Relaxed point defects in V3Ga2C (P4132)

Each is one defect in a periodic cell, named by the atoms that it adds and removes. Nearby atoms may have rearranged, and its site needn't be the most stable one. Unless it was free, the lattice is the bulk crystal's, which may come from another functional.

One interstitial Si atom (C16Ga32SiV48), relaxed in r2SCAN with the lattice free:
97
Lattice="-6.6189 -6.6189 -6.6294 -6.6363 -6.6363 6.6642 -6.6733 6.6559 6.6468" pbc="T T T"
V -8.003 -6.894 -4.143
V -5.813 -5.244 -3.633
V -9.119 -4.663 -3.034
V -4.674 -2.994 -2.687
C -7.476 -5.826 -2.525
Ga -8.748 -8.719 -2.096
Ga -8.727 -2.067 -2.065
V -6.921 -4.342 -1.364
Ga -11.161 -5.407 -1.203
V -8.572 -6.357 -0.821
C -4.794 -3.484 -0.829
Si -6.074 -2.204 -0.829
Ga -9.52 -3.767 -0.447
V -10.79 -7.978 -0.271
V -10.831 -1.354 -0.273
V -3.937 -1.358 -0.294
Ga -12.815 -12.785 0.474
Ga -12.83 -6.131 0.451
V -7.837 -1.951 0.496
C -9.117 -7.438 0.835
V -11.913 -3.566 0.836
V -11.898 -10.181 0.854
C -2.453 -0.802 0.868
C -9.265 -0.69 0.879
V -5.284 -3.604 1.03
Ga -7.853 -4.534 1.236
Ga -14.468 -4.484 1.265
V -10.236 -5.782 1.385
V -3.615 0.84 1.377
V -10.289 0.92 1.356
V -9.642 -9.1 1.909
V -9.733 -2.459 1.967
V -3.034 -2.465 1.976
Ga -12.071 -7.783 2.092
Ga -12.115 -1.164 2.108
Ga -5.462 -1.193 2.087
V -14.685 -6.854 2.516
V -8.016 -6.899 2.503
C -10.789 -4.126 2.503
V -8.06 -0.229 2.491
Ga -13.721 -9.453 2.92
Ga -13.751 -2.799 2.898
Ga -7.132 -2.844 2.915
V -12.456 -5.181 3.04
V -5.826 1.39 3.026
V -5.815 -5.273 3.098
V -9.133 -4.679 3.622
V -9.119 1.95 3.561
V -15.834 -4.626 3.651
Ga -10.431 -0.447 3.741
Ga -17.062 -7.067 3.83
Ga -10.381 -7.062 3.771
Ga -3.799 -0.446 3.769
C -14.225 -5.65 4.128
V -4.725 3.603 4.141
C -7.477 -5.798 4.172
V -11.349 -3.002 4.171
V -4.734 -3.016 4.153
C -7.486 0.846 4.153
V -12.964 -7.078 4.511
Ga -8.784 -2.084 4.556
V -13.016 -0.791 4.737
V -6.393 -0.807 4.706
V -6.925 2.498 5.245
V -13.561 -4.084 5.28
V -6.936 -4.125 5.278
Ga -11.15 1.121 5.439
Ga -17.834 -5.378 5.467
Ga -11.148 -5.395 5.454
V -15.264 -6.287 5.836
V -8.557 -6.343 5.828
C -12.45 -2.451 5.841
C -5.83 -2.466 5.818
V -8.616 0.32 5.818
C -5.845 4.154 5.795
Ga -9.507 -3.754 6.21
Ga -16.173 -3.717 6.204
Ga -9.417 2.854 6.197
V -10.794 -1.371 6.392
V -14.127 -1.904 6.941
V -7.489 -1.903 6.93
V -7.504 4.72 6.9
Ga -12.848 -6.188 7.072
Ga -12.845 0.468 7.149
V -11.899 -3.571 7.495
C -9.142 -0.81 7.483
Ga -14.484 -4.489 7.841
Ga -7.85 -4.497 7.868
V -10.246 0.823 8.076
V -9.686 -2.47 8.61
Ga -12.088 -1.185 8.788
C -17.428 -4.126 9.118
C -10.797 -4.135 9.15
C -10.806 2.496 9.182
Ga -13.747 -2.844 9.513
Ga -15.4 -2.087 11.151
V -13.028 -0.805 11.36
